Relaxed structures: GaP0.8125Sb0.1875/Al0.875Ga0.125As0.75P0.25 on GaAs(001)

Each layer is strained to the substrate's lattice, and an alloy is one quasirandom cell.

A superlattice of the two layers (Al21As17Ga27P27Sb4), relaxed in r2SCAN:
96
Lattice="7.9917 0 0 0 7.9917 0 0 0 33.1541" pbc="T T T"
Ga 4.004 0.045 0.72
Ga 7.983 0.045 0.715
Ga 4.005 3.949 0.724
Ga 7.981 3.949 0.722
P 1.988 0.036 2.031
P 6.003 0.037 2.049
P 1.988 3.958 2.035
P 6.002 3.957 2.053
Ga 1.891 5.993 3.286
Ga 6.1 5.994 3.297
Ga 2.002 1.996 3.426
Ga 5.988 1.996 3.438
P 0.002 1.997 4.73
P 0.002 5.993 4.699
P 3.993 1.996 4.808
Sb 3.993 5.993 4.787
Ga 0 0.002 6.042
Ga 0 3.993 6.041
Ga 3.994 0.122 6.256
Ga 3.994 3.871 6.255
P 1.92 0.021 7.467
P 6.07 0.02 7.468
P 1.92 3.973 7.467
P 6.07 3.974 7.468
Ga 1.835 1.997 8.801
Ga 6.156 1.997 8.805
Ga 1.861 5.993 8.776
Ga 6.13 5.993 8.781
P 0.003 5.993 10.246
P 0.002 1.996 10.255
Sb 3.993 1.997 10.258
Sb 3.992 5.993 10.259
Ga 0.003 0.019 11.593
Ga 0.004 3.974 11.59
Ga 3.991 3.997 11.87
Ga 3.991 7.989 11.872
P 6.072 0.015 13.037
P 6.073 3.979 13.032
P 1.918 0.015 13.059
P 1.917 3.979 13.055
Ga 1.826 5.99 14.341
Ga 6.16 5.989 14.309
Ga 1.949 1.999 14.431
Ga 6.044 2 14.398
P 4.014 2.001 15.718
Sb 4.007 5.999 15.73
P 7.975 2 15.799
P 7.972 5.992 15.819
Al 7.945 0.02 17.127
Al 7.948 3.977 17.135
Al 4.046 0.155 17.195
Ga 4.041 3.865 17.184
As 1.988 0.04 18.524
P 6.008 0.039 18.534
As 1.989 3.959 18.546
P 6.004 3.96 18.534
Al 5.984 5.994 19.82
Al 5.98 2.001 19.91
Al 2.011 6.006 19.901
Al 2.021 1.988 19.996
P 4.024 1.989 21.304
As 7.97 1.99 21.344
As 4.021 6.005 21.29
As 7.97 6.005 21.276
Al 4.048 0.039 22.697
Al 4.007 3.959 22.659
Al 7.986 4.012 22.705
Al 7.944 7.98 22.743
As 2.01 0.002 24.097
P 5.985 0.004 24.097
As 2.011 3.994 24.099
As 5.985 3.994 24.098
Al 1.996 1.996 25.527
Al 5.995 1.956 25.473
Al 2.003 5.995 25.519
Ga 5.985 6.037 25.47
As 4.018 1.984 26.915
As 7.968 1.989 26.921
As 4.013 6.007 26.916
As 7.971 6.002 26.924
Ga 4.052 4 28.32
Al 7.933 3.989 28.339
Al 4.043 7.989 28.347
Al 7.943 0.006 28.357
As 2.007 0 29.717
P 5.983 0.001 29.726
As 2.006 3.993 29.697
P 5.982 3.992 29.72
Al 5.99 5.99 31.049
Al 2.062 2.002 31.125
Al 5.935 1.999 31.061
Al 2.001 5.988 31.116
As 7.979 2.001 32.418
P 4.014 1.999 32.487
As 4.012 5.99 32.499
As 7.974 5.989 32.5
